Relaxed surfaces of CoSbS (Pbca)

Miller indices refer to the conventional cell with roughly a = 5.8 Å, b = 5.9 Å, c = 11.7 Å. A slab's termination, or an adsorbate's site, needn't be the most stable one. Unless it was free, the lattice is the bulk crystal's, which may come from another functional.

A (001) slab (8 Co, 8 S and 8 Sb atoms), relaxed in r2SCAN:
24
Lattice="5.8216 0 0 0 5.9469 0 0 0 24.4041" pbc="T T F"
S 4.992 0.936 7.228
S 3.741 3.909 7.228
Co 3.099 1.896 7.869
Co 5.633 4.869 7.869
Sb 0.718 2.565 8.397
Sb 2.193 5.539 8.397
Sb 3.62 2.683 10.133
Sb 5.113 5.657 10.133
Co 0.1 1.971 10.849
Co 2.811 4.944 10.849
S 2.149 1.104 11.436
S 0.761 4.078 11.436
S 5.06 1.869 12.968
S 3.672 4.843 12.968
Co 3.01 1.002 13.555
Co 5.722 3.976 13.555
Sb 0.709 0.29 14.271
Sb 2.202 3.263 14.271
Sb 3.629 0.408 16.007
Sb 5.104 3.382 16.007
Co 0.188 1.078 16.535
Co 2.722 4.051 16.535
S 2.081 2.038 17.176
S 0.83 5.011 17.176

A (001) slab (8 Co, 8 S and 8 Sb atoms), relaxed in r2SCAN:
24
Lattice="5.8216 0 0 0 5.9469 0 0 0 24.2917" pbc="T T F"
Sb 5.067 2.966 7.235
Sb 3.666 5.94 7.235
Co 0.026 0.822 8.267
Co 2.885 3.796 8.267
S 2.134 1.694 8.388
S 0.777 4.668 8.388
S 5.005 1.297 10.079
S 3.727 4.271 10.079
Co 3.001 2.21 10.569
Co 5.731 5.184 10.569
Sb 0.713 2.903 11.335
Sb 2.198 5.877 11.335
Sb 3.624 2.903 12.957
Sb 5.109 5.877 12.957
Co 0.091 2.21 13.723
Co 2.82 5.184 13.723
S 2.094 1.297 14.212
S 0.817 4.271 14.212
S 5.044 1.694 15.904
S 3.688 4.668 15.904
Co 2.936 0.822 16.025
Co 5.796 3.796 16.025
Sb 2.156 2.966 17.057
Sb 0.755 5.94 17.057

A (010) slab (16 Co, 16 S and 16 Sb atoms), relaxed in r2SCAN:
48
Lattice="5.8216 0 0 0 11.643 0 0 0 25.5805" pbc="T T F"
Sb 3.774 8.026 7.082
Sb 0.864 9.438 7.082
Co 0.091 7.129 7.985
Co 3.001 10.335 7.985
S 2.126 0.699 8.11
S 5.037 5.123 8.11
S 2.18 6.56 8.492
S 5.091 10.905 8.492
Co 0.175 1.216 9.055
Co 3.086 4.606 9.055
Sb 3.649 2.105 9.5
Sb 0.738 3.716 9.5
Sb 5.105 7.961 10.083
Sb 2.194 9.503 10.083
Co 2.86 7.084 10.785
Co 5.771 10.381 10.785
S 0.812 0.748 11.027
S 3.723 5.074 11.027
S 0.771 6.558 11.625
S 3.682 10.906 11.625
Co 2.836 1.345 11.848
Co 5.747 4.477 11.848
Sb 5.12 2.1 12.526
Sb 2.209 3.722 12.526
Sb 3.612 7.921 13.054
Sb 0.701 9.543 13.054
Co 0.075 7.166 13.733
Co 2.986 10.298 13.733
S 2.14 0.737 13.956
S 5.051 5.085 13.956
S 2.098 6.569 14.553
S 5.009 10.895 14.553
Co 0.051 1.262 14.796
Co 2.961 4.559 14.796
Sb 3.627 2.14 15.498
Sb 0.717 3.682 15.498
Sb 5.083 7.927 16.08
Sb 2.172 9.538 16.08
Co 2.735 7.037 16.526
Co 5.646 10.427 16.526
S 0.731 0.738 17.088
S 3.642 5.083 17.088
S 0.785 6.52 17.47
S 3.696 10.944 17.47
Co 2.82 1.308 17.596
Co 5.731 4.514 17.596
Sb 4.958 2.205 18.498
Sb 2.047 3.617 18.498

A (100) slab (16 Co, 16 S and 16 Sb atoms), relaxed in r2SCAN:
48
Lattice="5.9469 0 0 0 11.643 0 0 0 24.5485" pbc="T T F"
S 1.911 0.662 7.229
Sb 3.135 3.613 7.203
S 1.063 6.483 7.229
Sb 5.785 9.435 7.203
Co 3.87 1.359 7.973
Co 5.05 7.181 7.973
Co 1.005 4.504 8.162
Co 1.968 10.326 8.162
Sb 0.267 2.092 8.525
Sb 2.707 7.914 8.525
S 4.764 5.043 8.619
S 4.156 10.865 8.619
S 1.856 5.099 10.071
S 1.118 10.921 10.071
Sb 3.24 2.152 10.153
Sb 5.68 7.974 10.153
Co 3.948 4.507 10.742
Co 4.973 10.328 10.742
Co 0.964 1.366 10.892
Co 2.009 7.188 10.892
Sb 0.28 3.752 11.499
Sb 2.694 9.574 11.499
S 4.813 0.784 11.587
S 4.108 6.606 11.587
S 1.839 0.784 12.962
Sb 3.253 3.752 13.049
S 1.134 6.606 12.962
Sb 5.667 9.574 13.049
Co 3.938 1.366 13.657
Co 4.983 7.188 13.657
Co 0.974 4.507 13.806
Co 1.999 10.328 13.806
Sb 0.267 2.152 14.395
Sb 2.707 7.974 14.395
S 4.829 5.099 14.478
S 4.091 10.921 14.478
S 1.791 5.043 15.929
S 1.183 10.865 15.929
Sb 3.24 2.092 16.023
Sb 5.68 7.914 16.023
Co 3.979 4.504 16.386
Co 4.941 10.326 16.386
Co 0.897 1.359 16.576
Co 2.076 7.181 16.576
S 4.884 0.662 17.32
Sb 0.162 3.613 17.345
S 4.036 6.483 17.32
Sb 2.812 9.435 17.345
